Relaxed structures: amorphous SiO2/HfO2 with an oxide layer of 75% Cs and 25% Gd

Each slab has the added oxide between SiO2 below and HfO2 above. Learned potentials melted, quenched and relaxed it. DFT then relaxed only its middle, for up to 12 steps.

A slab (Cs6Gd2Hf24O102Si24), relaxed in r2SCAN:
158
Lattice="10.5 0 0 0 10.5 0 0 0 30" pbc="T T F"
O 8.114 7.74 5.249
O 2.688 8.373 5.152
O 5.634 8.903 5.191
O 8.917 5.226 5.484
O 0.233 7.231 5.473
O 9.83 2.774 5.696
O 2.514 5.866 5.822
O 7.098 3.295 5.9
Si 9.237 6.753 5.912
Si 4.132 8.754 5.854
O 1.936 1.716 5.972
Si 1.753 7.309 5.999
Si 7.04 8.724 5.996
O 4.945 4.82 6.142
O 4.581 2.198 6.161
Si 8.638 3.799 6.197
O 7.721 10.191 6.215
Si 0.407 1.832 6.524
O 3.812 10.216 6.461
O 10.269 0.332 6.568
Si 5.612 3.394 6.565
Si 3.354 1.25 6.673
Si 3.883 5.871 6.717
O 4.424 7.41 6.742
Si 8.854 0.055 7.327
O 9.16 6.843 7.535
O 6.888 8.104 7.517
O 1.863 7.658 7.619
O 8.757 3.938 7.824
O 0.353 2.418 8.062
O 3.043 1.366 8.241
O 8.46 1.379 8.177
O 5.71 3.415 8.17
O 3.432 5.638 8.272
Si 8.254 7.881 8.389
O 9.001 9.326 8.372
Si 9.342 2.672 8.655
Si 2.546 6.866 8.897
Si 5.484 3.429 9.76
O 3.613 7.772 9.795
Si 3.021 1.572 9.858
O 8.097 7.449 9.914
O 4.418 2.317 10.199
O 9.593 2.94 10.207
O 4.98 4.888 10.217
O 1.653 6.552 10.254
O 1.787 2.503 10.396
O 6.834 3.113 10.644
O 3.027 0.215 10.724
Si 0.331 2.322 11.083
O 10.483 0.723 11.197
Si 2.82 7.332 11.182
Si 7.695 6.855 11.369
O 6.065 6.956 11.432
O 8.137 5.29 11.456
Si 5.107 5.67 11.623
Cs 6.829 0.055 11.807
Si 7.314 3.985 11.965
O 3.654 6.225 12.092
O 2.471 8.57 12.104
Si 3.005 10.142 12.285
O 0.208 3.019 12.55
O 5.899 4.609 12.612
O 8.185 7.707 12.635
Si 0.139 0.095 12.71
O 10.295 9.065 12.893
O 8.113 3.095 13.033
O 1.716 0.341 13.07
O 4.335 10.252 13.105
O 9.575 0.947 13.601
Si 9.57 2.589 13.713
Si 9.438 7.912 13.749
O 10.285 6.615 13.985
Cs 1.596 4.888 14.686
O 8.812 8.558 15.072
O 9.894 3.073 15.166
Cs 7.919 5.417 15.611
Cs 1.618 9.157 15.734
Cs 5.458 9.306 15.804
Cs 4.05 2.435 16.755
O 8.166 0.238 16.866
Hf 8.672 8.805 17.144
O 7.805 3.26 17.194
O 7.111 7.618 17.335
O 0.603 0.683 17.383
Hf 9.131 1.87 17.442
O 10.402 8.136 17.715
O 5.388 1.815 19.036
O 5.392 5.699 18.973
O 10.461 2.466 19.063
O 5.407 9.181 19.091
O 2.511 9.32 19.054
Hf 1.405 0.533 19.198
O 8.074 1.692 19.209
O 2.601 2.203 19.181
Gd 6.748 3.824 19.167
O 0.108 5.369 19.191
O 2.691 5.374 19.155
Gd 1.35 7.246 19.221
O 8.048 9.184 19.18
O 7.963 5.742 19.265
Hf 6.598 7.286 19.363
Hf 6.548 0.27 19.67
Hf 1.334 3.887 19.744
O 10.375 0.189 20.458
Hf 4.087 5.582 20.637
Hf 4.044 2.074 20.741
Hf 9.278 5.598 20.722
Hf 3.914 9.092 20.681
Hf 9.286 2.126 20.8
O 5.101 3.808 20.781
O 5.123 7.376 20.837
O 10.336 7.445 20.76
Hf 9.176 9.048 20.837
O 5.155 0.309 21.098
O 2.617 0.406 21.145
O 7.968 3.743 21.091
O 2.657 7.395 21.127
O 10.467 3.82 21.21
O 7.825 7.414 21.192
O 7.894 0.319 21.274
O 2.656 3.813 21.26
O 3.803 2.099 22.854
O 9.054 2.091 22.856
O 3.809 5.591 22.854
O 9.058 5.594 22.853
O 3.808 9.089 22.856
O 9.057 9.091 22.855
O 6.528 2.092 23.05
O 1.284 5.594 23.045
O 6.531 9.091 23.047
O 1.278 2.092 23.051
O 6.533 5.594 23.053
O 1.281 9.093 23.051
Hf 2.394 0.343 23.34
Hf 7.645 0.343 23.34
Hf 2.397 3.843 23.338
Hf 7.645 3.843 23.339
Hf 2.4 7.343 23.34
Hf 7.649 7.343 23.341
Hf 5.057 2.093 24.437
Hf 10.308 2.091 24.44
Hf 5.062 5.592 24.439
Hf 10.315 5.592 24.435
Hf 5.065 9.091 24.438
Hf 10.312 9.09 24.439
O 3.768 0.348 24.808
O 9.017 0.343 24.812
O 3.765 3.845 24.814
O 9.018 3.845 24.81
O 3.773 7.342 24.814
O 9.024 7.344 24.813
O 0.958 0.341 24.867
O 6.208 0.341 24.863
O 0.958 3.843 24.861
O 6.207 3.841 24.864
O 0.964 7.341 24.862
O 6.214 7.344 24.865

A slab (Cs6Gd2Hf24O102Si24), relaxed in r2SCAN:
158
Lattice="10.5 0 0 0 10.5 0 0 0 30" pbc="T T F"
O 8.064 9.692 5.145
O 6.904 7.275 5.386
O 8.141 2.042 5.586
O 1.143 9.414 5.65
O 1.685 6.778 5.656
O 9.667 7.594 5.66
O 4.306 6.373 5.782
Si 8.178 8.204 5.85
O 1.596 1.596 5.964
O 2.412 4.269 6.024
Si 8.206 0.493 6.14
Si 0.683 7.931 6.184
O 10.346 3.455 6.339
Si 2.838 5.842 6.31
Si 5.647 7.048 6.438
Si 0.858 0.258 6.532
Si 1.409 3.101 6.597
O 9.749 0.4 6.654
Si 8.802 3.103 6.663
O 8.108 4.556 6.838
O 6.993 0.261 7.235
O 5.395 8.51 7.168
O 7.948 8.412 7.471
O 6.148 6.028 7.587
O 0.767 7.976 7.814
O 2.857 6.079 7.904
Si 6.639 9.309 7.903
O 8.52 2.298 8.059
O 1.36 10.481 8.055
O 1.627 2.932 8.184
Si 7.375 5.182 8.155
Si 0.899 9.18 8.905
O 6.852 3.969 9.089
O 8.345 6.01 9.131
O 5.977 1.621 9.206
Si 7.385 2.435 9.223
Si 2.963 5.929 9.531
O 6.662 9.326 9.51
Si 1.911 3.016 9.743
O 10.026 8.896 9.732
O 3.262 2.142 9.804
O 2.299 4.555 10.047
O 4.49 6.081 10.111
Si 4.694 1.488 10.175
O 2.053 7.098 10.234
O 1.824 9.679 10.218
O 4.291 10.413 10.311
O 8.251 2.031 10.54
O 0.605 2.506 10.594
Si 8.4 5.603 10.712
O 9.306 4.314 10.964
Si 6.771 9.196 11.149
Si 9.667 8.304 11.194
Si 9.602 2.746 11.258
O 6.899 5.446 11.327
Si 3.009 10.07 11.252
Si 5.485 6.269 11.412
O 9.231 6.772 11.389
O 5.067 2.294 11.536
O 5.966 7.816 11.533
O 8.359 9.125 11.63
Si 1.94 7.524 11.825
O 6.27 10.414 12.016
O 0.511 8.285 12.142
O 3.079 8.678 12.149
O 2.952 0.847 12.325
O 4.701 5.726 12.721
O 2.146 6.169 12.678
Si 3.96 2.154 12.775
O 9.397 2.343 12.779
O 3.091 3.549 12.777
Gd 7.127 1.555 13.149
Si 3.283 5.117 13.355
O 4.89 1.863 14.025
Cs 0.278 0.13 14.586
Cs 5.159 9.379 14.632
O 7.767 0.501 14.76
O 3.08 5.121 14.897
Cs 10.472 4.132 15.037
Cs 2.312 7.573 16.314
Cs 7.83 7.013 16.394
Cs 2.906 2.391 16.493
O 10.002 1.924 16.918
Gd 8.21 0.255 16.981
O 9.794 9.155 16.966
O 6.271 9.274 17.17
O 4.05 7.269 18.604
O 1.381 0.181 18.666
O 4.245 0.383 18.709
O 6.852 0.906 18.697
O 4.006 3.794 18.74
O 1.251 3.92 18.705
O 9.237 4.016 18.723
O 6.457 3.891 18.83
O 9.257 7.168 18.783
O 1.25 7.251 18.778
O 9.366 0.357 18.943
Hf 10.36 2.204 18.875
O 6.51 7.123 18.863
Hf 5.301 8.976 18.89
Hf 10.412 9.072 18.936
Hf 5.248 2.123 19.263
Hf 5.162 5.54 19.251
Hf 10.421 5.576 19.294
Hf 2.61 0.28 20.224
Hf 2.549 3.772 20.285
Hf 7.853 3.878 20.31
Hf 7.88 7.327 20.326
Hf 2.598 7.378 20.284
Hf 7.915 0.402 20.357
O 8.958 9.042 20.444
O 3.721 9.051 20.378
O 8.963 2.197 20.459
O 1.195 2.094 20.63
O 3.708 2.061 20.569
O 3.675 5.586 20.553
O 6.457 9.18 20.578
O 8.967 5.583 20.71
O 1.207 9.053 20.722
O 6.443 2.122 20.847
O 1.202 5.546 20.803
O 6.411 5.545 20.815
O 2.319 0.334 22.41
O 7.569 0.34 22.418
O 2.319 3.841 22.411
O 7.575 3.838 22.419
O 2.324 7.337 22.411
O 7.574 7.331 22.416
O 5.043 0.34 22.613
O 10.289 0.337 22.603
O 5.045 3.837 22.605
O 10.295 3.841 22.616
O 5.047 7.337 22.613
O 10.296 7.34 22.608
Hf 0.905 2.087 22.891
Hf 6.159 2.089 22.902
Hf 0.91 5.591 22.896
Hf 6.161 5.586 22.899
Hf 0.909 9.091 22.893
Hf 6.157 9.088 22.899
Hf 3.568 0.337 23.998
Hf 8.823 0.336 24
Hf 3.571 3.837 23.995
Hf 8.823 3.838 24.006
Hf 3.571 7.336 23.999
Hf 8.825 7.337 24.001
O 2.272 2.087 24.364
O 4.714 2.092 24.423
O 7.525 2.091 24.378
O 9.967 2.083 24.419
O 2.274 5.592 24.374
O 4.716 5.583 24.418
O 7.526 5.587 24.377
O 9.969 5.592 24.424
O 2.276 9.089 24.368
O 4.717 9.086 24.424
O 7.528 9.087 24.369
O 9.97 9.09 24.421

A slab (Cs6Gd2Hf24O102Si24), relaxed in r2SCAN:
158
Lattice="10.5 0 0 0 10.5 0 0 0 30" pbc="T T F"
O 5.563 3.87 5.166
O 8.309 4.967 5.18
O 2.836 3.386 5.4
O 0.028 6.51 5.44
O 0.514 9.245 5.556
O 0.252 3.848 5.663
O 1.137 1.319 5.858
Si 7.028 4.199 5.868
Si 9.777 5.136 5.902
Si 4.324 3.213 6.042
O 6.629 0.207 6.06
O 9.182 0.542 6.079
O 7.637 2.713 6.076
Si 1.472 2.885 6.137
O 4.456 1.588 6.171
O 4.326 9.26 6.219
Si 0.607 7.782 6.27
Si 0.201 0.11 6.391
Si 5.103 0.162 6.612
Si 7.81 1.194 6.576
O 2.194 7.564 6.588
O 6.644 5.121 7.163
Si 3.623 8.075 7.159
O 4.559 6.758 7.372
O 4.365 4.037 7.465
O 9.522 5.233 7.489
O 10.154 7.907 7.593
O 1.792 2.909 7.728
Si 5.218 5.362 7.931
O 0.399 10.289 8.012
O 5.194 0.178 8.22
O 7.838 1.337 8.178
O 3.38 8.829 8.584
Si 10.381 8.952 8.825
Si 9.604 4.873 9.066
Si 1.147 2.706 9.252
O 8.413 3.795 9.338
Si 7.59 2.397 9.439
O 0.482 4.147 9.44
O 5.768 5.566 9.41
Si 4.464 9.749 9.351
O 10.48 1.604 9.666
O 9.22 9.662 9.731
O 6.096 2.933 9.879
O 0.847 8.168 9.861
O 9.697 6.139 10.098
O 5.53 8.821 10.17
O 3.592 0.054 10.439
O 2.211 2.476 10.431
Si 9.475 0.597 10.469
Si 5.587 4.382 10.486
O 8.098 1.446 10.661
O 4.006 4.481 10.742
Si 0.415 6.964 10.89
O 3.835 7.087 11.261
O 1.652 6.044 11.373
Si 5.033 8.116 11.568
O 6.419 4.766 11.826
Si 3.215 5.526 11.793
O 9.94 0.203 12.005
Si 2.216 2.596 12.056
Si 3.409 10.401 12.051
O 10.272 7.651 12.217
O 6.192 7.344 12.413
O 3.306 1.455 12.54
O 2.494 4.091 12.549
O 4.662 9.445 12.516
O 2.128 9.587 12.571
O 0.792 2.258 12.774
Si 5.922 5.814 13.029
O 4.277 5.627 13.159
Si 10.042 1.346 13.27
Cs 5.976 2.218 13.323
Hf 0.546 8.992 13.465
O 8.739 2.12 13.617
Cs 9.563 4.95 13.69
O 6.688 5.571 14.374
O 10.468 0.254 14.454
Cs 7.48 9.378 14.521
O 0.8 7.98 15.042
O 5.38 0.395 15.306
Cs 2.547 4.413 15.329
O 2.433 1.442 15.45
Cs 4.569 7.389 15.874
O 10.495 2.945 16.236
Hf 0.754 1.182 16.381
Hf 4.073 0.942 16.547
Cs 7.411 3.583 16.624
O 4.447 2.942 17.049
O 3.051 9.775 17.158
Gd 0.462 8.032 17.273
O 10.203 10.131 17.379
O 10.143 6.086 17.821
O 1.694 1.827 18.081
Gd 0.391 3.914 18.221
O 5.14 0.408 18.302
O 5.469 5.468 18.307
O 2.425 4.959 18.432
O 5.598 8.215 18.595
O 9.145 1.647 18.677
Hf 4.179 4.036 18.657
O 2.103 7.896 18.679
Hf 3.902 9.204 18.906
O 9.263 8.25 19.045
O 8.97 4.333 19.259
Hf 9.351 10.217 19.277
Hf 9.232 6.334 19.704
O 6.751 2.863 19.82
O 3.866 2.522 19.937
Hf 5.593 6.696 19.878
Hf 5.621 1.282 19.986
Hf 1.952 1.61 20.035
Hf 2.354 6.445 19.979
Hf 8.718 2.666 20.244
O 0.486 2.887 20.294
O 0.475 0.085 20.369
O 3.758 0.066 20.447
O 7.526 0.246 20.372
O 3.877 7.771 20.378
O 4.02 5.292 20.465
O 0.495 5.737 20.476
O 7.393 6.001 20.454
O 2.148 1.429 22.086
O 5.653 1.427 22.085
O 9.151 1.431 22.087
O 2.157 6.679 22.099
O 5.656 6.678 22.099
O 9.158 6.684 22.106
O 2.152 4.153 22.291
O 5.655 4.152 22.288
O 9.154 4.156 22.294
O 2.156 9.4 22.283
O 5.655 9.398 22.284
O 9.155 9.402 22.292
Hf 0.406 0.018 22.568
Hf 3.905 0.016 22.566
Hf 7.404 0.015 22.57
Hf 0.405 5.27 22.587
Hf 3.904 5.267 22.58
Hf 7.404 5.27 22.585
Hf 2.151 2.678 23.674
Hf 5.653 2.678 23.673
Hf 9.152 2.678 23.675
Hf 2.158 7.933 23.681
Hf 5.655 7.931 23.682
Hf 9.157 7.934 23.688
O 0.4 1.383 24.043
O 3.903 1.385 24.038
O 7.401 1.383 24.042
O 0.402 3.824 24.109
O 3.902 3.825 24.103
O 7.401 3.825 24.107
O 0.413 6.637 24.063
O 3.908 6.636 24.054
O 7.405 6.636 24.06
O 0.409 9.081 24.102
O 3.906 9.081 24.102
O 7.404 9.079 24.103

A slab (Cs6Gd2Hf24O102Si24), relaxed in r2SCAN:
158
Lattice="10.5 0 0 0 10.5 0 0 0 30" pbc="T T F"
O 8.124 0.929 5.178
O 7.974 6.078 5.322
O 9.106 3.44 5.379
O 7.489 8.835 5.395
O 5.513 0.102 5.492
O 0.269 1.223 5.45
Si 9.298 1.867 5.816
Si 7.098 10.354 5.84
O 2.879 0.58 5.991
O 4.642 2.486 6.083
Si 8.251 4.642 6.101
O 5.643 7.14 6.116
Si 7.268 7.373 6.076
O 6.774 4.021 6.301
O 4.247 4.987 6.338
O 1.047 9.253 6.255
Si 1.318 0.357 6.371
Si 4.408 0.924 6.375
O 2.831 7.26 6.434
Si 5.257 3.793 6.77
Si 4.265 6.544 6.758
Si 1.547 7.996 7.161
O 9.171 1.807 7.437
O 0.276 7.023 7.444
O 7.22 0.104 7.452
O 9.016 5.047 7.49
O 8.074 7.434 7.509
O 1.049 0.831 7.908
O 4.71 0.629 7.965
Si 9.333 6.546 8.064
O 5.75 8.758 8.268
O 5.366 3.629 8.382
O 4.401 6.579 8.38
Si 6.03 10.327 8.506
Si 10.263 1.562 8.589
O 2.059 8.61 8.569
O 2.837 3.448 8.942
O 0.201 3.034 9.004
Si 5.198 7.651 9.329
Si 4.303 3.794 9.562
O 9.143 6.648 9.661
O 9.49 0.81 9.801
O 6.667 0.353 9.908
Si 1.487 3.351 9.916
O 6.511 7.165 10.123
Si 2.466 8.47 10.174
O 4.115 8.509 10.22
O 1.231 4.893 10.263
O 4.606 5.241 10.344
O 8.407 9.016 10.469
Si 8.186 0.097 10.557
Si 8.061 7.435 10.692
O 2.162 7.072 10.906
O 4.549 3.031 11.042
Cs 8.132 4.155 11.007
O 1.41 2.426 11.213
O 1.698 9.499 11.172
Si 1.787 5.673 11.534
Si 4.517 4.536 11.819
O 8.245 0.796 11.989
O 8.179 6.859 12.133
O 3.042 4.951 12.332
Gd 10.225 1.679 12.491
Cs 5.028 0.433 12.556
O 0.624 5.595 12.63
O 5.67 4.806 12.883
Si 1.561 9.308 12.872
O 0.48 8.085 13.313
O 0.795 0.155 13.405
O 2.993 9.138 13.499
Si 0.522 6.575 13.914
O 9.653 3.225 13.992
O 5.363 2.738 14.491
Cs 2.338 3.077 14.522
Si 5.848 4.237 14.464
O 9.712 5.875 14.747
Cs 7.325 7.733 14.732
O 7.447 4.487 14.84
Si 9.07 4.317 15.025
O 1.678 6.388 15.012
O 4.973 5.233 15.42
Cs 2.433 10.073 16.078
O 9.507 4.067 16.602
Hf 3.855 5.89 16.95
Gd 0.488 6.147 16.863
O 2.4 4.386 16.985
O 9.72 7.965 17.026
Cs 6.255 2.338 17.242
O 2.418 7.266 17.553
O 5.24 7.286 17.566
O 3.682 1.77 18.383
O 0.696 2.251 18.616
O 4.205 4.779 18.594
O 7.531 9.858 18.607
Hf 2.473 3.262 18.742
O 7.753 4.428 18.734
O 0.584 4.837 18.744
O 0.706 9.909 18.694
Hf 9.523 3.548 18.761
Hf 9.35 8.709 18.753
O 4.086 9.449 18.917
Hf 5.995 8.412 19.025
Hf 2.22 8.513 19.183
O 7.944 7.361 19.335
O 0.301 7.493 19.553
O 9.061 1.854 19.867
Hf 4.053 0.678 20.131
O 5.859 1.566 20.104
Hf 0.598 0.777 20.187
Hf 7.511 0.54 20.335
Hf 7.473 5.609 20.258
O 5.711 6.912 20.293
Hf 4.247 5.602 20.384
Hf 0.862 5.833 20.419
O 2.657 6.949 20.354
O 2.35 1.78 20.491
O 2.42 4.426 20.671
O 9.442 4.733 20.696
O 9.389 9.854 20.706
O 5.982 9.602 20.784
O 2.279 9.778 20.783
O 5.881 4.462 20.852
O 0.636 0.408 22.414
O 4.136 0.415 22.41
O 7.636 0.415 22.412
O 0.64 5.658 22.417
O 4.137 5.666 22.415
O 7.636 5.668 22.418
O 0.638 3.132 22.608
O 4.137 3.14 22.611
O 7.64 3.141 22.605
O 0.637 8.382 22.599
O 4.138 8.389 22.613
O 7.636 8.389 22.611
Hf 2.387 4.253 22.9
Hf 5.888 4.258 22.896
Hf 9.391 4.256 22.899
Hf 2.386 9.502 22.892
Hf 5.886 9.506 22.898
Hf 9.388 9.504 22.893
Hf 0.636 1.664 23.999
Hf 4.136 1.667 23.996
Hf 7.637 1.671 23.995
Hf 0.637 6.919 23.997
Hf 4.136 6.917 24.001
Hf 7.636 6.921 24.002
O 2.386 0.372 24.364
O 5.884 0.377 24.367
O 9.386 0.374 24.366
O 2.385 2.814 24.428
O 5.889 2.818 24.42
O 9.387 2.817 24.425
O 2.39 5.625 24.372
O 5.885 5.627 24.37
O 9.387 5.627 24.37
O 2.382 8.067 24.423
O 5.887 8.069 24.429
O 9.391 8.069 24.422

A slab (Cs6Gd2Hf24O102Si24), relaxed in r2SCAN:
158
Lattice="10.5 0 0 0 10.5 0 0 0 30" pbc="T T F"
O 4.651 5.591 5.124
O 7.371 4.934 5.152
O 6.246 7.569 5.339
O 1.428 1.684 5.399
O 9.384 2.866 5.394
O 2.756 3.813 5.36
Si 6.162 5.963 5.641
O 9.777 0.232 5.664
O 4.251 1.66 5.826
Si 3.29 5.213 5.943
Si 10.389 1.69 5.968
Si 2.782 2.344 6.048
O 6.855 2.518 6.004
Si 8.045 3.649 5.98
O 2.093 6.323 5.955
O 6.211 10.37 5.965
O 8.3 8.687 6.112
O 0.492 8.458 6.302
Si 6.706 8.83 6.285
Si 5.757 1.38 6.439
Si 9.676 9.382 6.547
Si 1.117 7.121 6.994
O 6.214 5.723 7.247
O 8.59 4.231 7.42
O 3.717 4.89 7.473
O 10.267 6.33 7.479
O 10.495 1.789 7.599
O 2.528 2.356 7.667
O 6.161 8.542 7.782
O 5.701 1.542 8.052
O 9.468 9.701 8.118
Si 9.78 4.975 8.246
O 0.676 4.146 8.284
Si 5.046 5.304 8.278
O 2.06 7.514 8.265
Si 1.121 2.605 8.441
O 4.755 6.657 9.122
O 5.432 4.018 9.17
Si 5.754 7.969 9.231
Si 5.417 2.396 9.383
Si 9.82 9.569 9.708
Si 1.769 8.014 9.759
O 0.948 9.411 9.795
O 1.089 2.042 9.942
O 9.544 5.125 9.884
O 6.971 7.329 10.043
O 4.025 2.007 10.136
O 5.118 9.154 10.131
O 0.932 6.812 10.326
O 6.586 2.067 10.442
O 9.281 8.194 10.401
O 9.253 0.248 10.674
O 2.976 8.05 10.795
O 1.526 4.356 10.9
Si 0.338 5.489 10.916
Si 7.945 7.777 11.263
Si 1.084 2.845 11.366
Si 4.151 8.971 11.457
Si 3.673 1.457 11.628
O 3.375 10.392 11.7
O 7.528 9.226 11.926
Cs 4.346 5.408 11.961
Si 6.482 2.211 12.058
O 2.372 2.24 12.216
O 10.243 2.881 12.209
Si 8.583 10.483 12.179
O 10.493 5.729 12.441
O 7.948 6.642 12.373
O 4.976 1.748 12.567
O 6.672 3.687 12.594
O 7.593 1.21 12.671
O 4.655 8.28 12.772
Gd 8.724 4.511 12.868
Cs 1.006 8.263 13.274
O 9.577 10.184 13.368
Cs 6.878 8.32 14.612
Cs 0.414 1.716 14.89
O 8.868 4.026 14.935
Cs 6.661 2.067 15.596
O 9.344 7.182 16.421
Gd 9.078 4.986 16.777
Cs 2.074 6.778 16.782
O 7.372 3.976 17.647
O 0.443 4.229 17.56
Si 9.283 8.313 17.551
O 0.107 9.276 17.596
O 7.814 9.043 17.655
O 9.489 7.663 19.086
O 5.552 0.146 19.41
O 2.284 2.917 19.425
O 5.428 2.902 19.432
O 2.265 5.444 19.441
O 2.232 8.137 19.369
O 5.464 8.166 19.369
O 2.168 0.115 19.462
Hf 0.617 4.181 19.473
Hf 7.115 4.163 19.526
O 9.107 5.01 19.51
O 5.474 5.427 19.461
Hf 0.482 9.314 19.633
Hf 7.186 9.378 19.55
O 9.095 10.364 19.605
Hf 3.852 9.324 19.884
Hf 3.864 4.068 19.959
O 0.123 2.508 20.569
O 7.563 2.513 20.653
Hf 2.081 1.502 20.893
Hf 5.618 1.501 20.909
Hf 9.168 6.576 20.857
Hf 5.642 6.789 20.927
O 7.48 7.848 20.851
Hf 9.105 1.256 21
Hf 2.114 6.79 20.967
O 0.355 7.887 21.122
O 0.439 5.361 21.341
O 3.869 7.916 21.303
O 0.439 0.123 21.407
O 3.879 0.142 21.41
O 7.26 0.097 21.401
O 3.852 2.622 21.354
O 7.318 5.395 21.37
O 3.867 5.406 21.468
O 5.613 1.276 23.047
O 9.122 1.28 23.045
O 2.119 6.526 23.049
O 5.616 6.527 23.049
O 9.12 6.53 23.046
O 2.119 1.278 23.052
O 2.117 4.005 23.242
O 5.614 4.006 23.238
O 9.116 4.008 23.239
O 2.119 9.253 23.241
O 5.615 9.255 23.245
O 9.119 9.259 23.241
Hf 0.366 5.124 23.532
Hf 3.865 5.125 23.534
Hf 7.366 5.125 23.532
Hf 0.37 10.375 23.533
Hf 3.867 10.374 23.538
Hf 7.367 10.373 23.532
Hf 2.116 2.54 24.634
Hf 5.615 2.539 24.628
Hf 9.116 2.538 24.627
Hf 2.117 7.789 24.632
Hf 5.617 7.788 24.633
Hf 9.118 7.791 24.629
O 0.367 1.25 25.004
O 7.368 1.249 24.997
O 3.868 1.251 25.007
O 0.367 6.501 25
O 3.866 6.5 25.004
O 7.368 6.5 25.001
O 0.364 3.691 25.058
O 3.867 3.692 25.06
O 7.364 3.689 25.054
O 0.367 8.943 25.058
O 3.865 8.941 25.064
O 7.367 8.941 25.058

A slab (Cs6Gd2Hf24O102Si24), relaxed in r2SCAN:
158
Lattice="10.5 0 0 0 10.5 0 0 0 31" pbc="T T F"
O 0.847 8.879 5.486
O 0.932 1.259 5.702
O 0.265 6.257 5.813
O 2.784 7.264 5.829
Si 1.23 7.497 6.257
Si 0.783 10.255 6.338
O 1.045 3.868 6.407
O 5.348 8.243 6.439
O 8.918 4.305 6.475
O 4.71 5.647 6.566
Si 10.377 4.962 6.72
Si 4.135 7.156 6.685
Si 1.398 2.364 6.831
O 9.794 10.191 6.934
O 8.168 1.87 7.057
O 2.973 2.084 7.133
O 4.761 0.127 7.223
O 6.418 3.913 7.253
Si 7.937 3.423 7.43
O 7.31 9.97 7.439
O 2.071 10.156 7.356
Si 5.804 9.42 7.507
Si 8.584 0.428 7.681
Si 3.33 0.616 7.762
Si 5.347 4.935 7.882
O 1.03 7.616 7.886
O 0.608 2.029 8.212
O 3.703 7.353 8.244
O 10.328 5.417 8.282
O 4.253 4.157 8.791
O 5.888 6.121 8.904
O 8.192 3.64 9.004
O 5.713 8.797 9.011
Si 0.256 6.779 9.051
O 9.165 0.664 9.203
Si 4.938 7.411 9.301
O 3.46 0.611 9.37
O 1.792 3.716 9.634
O 9.572 7.755 9.636
Si 0.822 2.463 9.759
Si 3.369 3.841 10.111
O 1.325 6.567 10.306
Si 8.552 3.884 10.528
O 9.839 2.561 10.639
O 1.459 1.365 10.748
Si 9.335 0.791 10.775
O 9.473 5.168 10.817
O 4.494 7.427 10.807
Si 3.089 1.044 10.861
O 3.798 2.518 10.949
Si 9.306 8.531 11.066
O 3.21 4.976 11.219
O 10.161 9.947 11.181
O 7.776 8.994 11.316
O 7.29 3.959 11.493
O 8.121 1.042 11.744
Si 2.026 5.997 11.687
O 3.366 10.476 11.987
O 9.826 7.496 12.194
Si 9.731 5.888 12.289
O 5.869 0.114 12.388
Si 4.584 7.125 12.398
Si 7.413 10.171 12.496
O 0.774 5.407 12.603
O 5.785 6.03 12.608
O 2.965 6.842 12.711
Si 6.908 4.823 12.942
O 8.469 5.482 13.2
O 4.829 8.468 13.229
Si 4.519 10.105 13.168
O 8.071 9.885 13.873
O 6.48 3.887 14.085
O 4.122 0.192 14.545
Cs 8.985 2.152 14.626
Cs 3.79 3.108 14.961
Cs 0.405 8.811 16.036
Cs 6.278 9.436 16.294
O 7.67 2.368 17.032
O 10.092 0.704 17.19
O 4.955 4.156 17.369
Cs 8.468 5.889 17.563
O 2.017 4.562 17.831
Hf 6.057 2.788 18.164
Gd 3.821 5.971 18.19
O 2.114 7.659 18.181
Cs 2.475 0.296 18.338
Hf 9.085 1.796 18.327
O 5.851 7.357 18.333
O 5.779 0.786 18.41
O 7.46 3.837 19.118
O 10.41 2.829 19.418
Hf 1.58 4.045 19.619
O 3.012 2.67 19.688
O 10.465 5.827 19.934
Hf 1.232 7.437 19.895
O 10.466 9.01 19.881
O 8.258 1.052 20.023
O 2.572 5.814 20.03
O 4.906 9.347 20.135
O 5.052 5.756 20.202
Hf 6.125 7.624 20.239
Hf 6.284 0.398 20.294
O 5.646 2.506 20.325
O 7.625 6.293 20.712
Hf 6.558 4.418 20.795
O 7.476 9.169 20.758
O 2.526 7.869 21.433
O 2.801 0.615 21.493
Hf 3.794 2.396 21.52
Gd 9.494 2.371 21.542
Hf 9.391 9.304 21.487
Hf 9.37 5.688 21.669
Hf 3.677 5.789 21.741
O 2.656 4.041 21.772
Hf 3.736 9.437 21.78
O 8.067 4.049 21.921
O 5.32 0.563 22.114
O 0.095 4.179 22.142
O 5.084 7.539 22.124
O 10.174 7.542 22.119
O 10.273 0.425 22.153
O 5.114 4.172 22.213
O 3.959 2.328 23.797
O 9.206 2.326 23.794
O 3.954 5.82 23.8
O 9.203 5.82 23.801
O 3.957 9.319 23.801
O 9.205 9.317 23.799
O 1.231 2.323 23.994
O 6.483 2.321 23.989
O 1.229 5.822 24.003
O 6.48 5.82 23.997
O 1.231 9.319 23.997
O 6.481 9.32 23.994
Hf 0.119 0.571 24.281
Hf 5.369 0.571 24.283
Hf 0.116 4.071 24.287
Hf 5.365 4.071 24.282
Hf 0.116 7.571 24.29
Hf 5.366 7.569 24.284
Hf 2.704 2.322 25.381
Hf 7.953 2.322 25.378
Hf 2.702 5.82 25.386
Hf 7.951 5.819 25.384
Hf 2.702 9.319 25.385
Hf 7.951 9.319 25.382
O 9.245 0.574 25.748
O 1.556 0.572 25.808
O 3.997 0.573 25.753
O 6.806 0.573 25.807
O 1.554 4.069 25.813
O 3.994 4.071 25.756
O 6.804 4.07 25.807
O 9.245 4.07 25.758
O 1.553 7.573 25.817
O 3.994 7.57 25.755
O 6.803 7.571 25.81
O 9.243 7.571 25.76
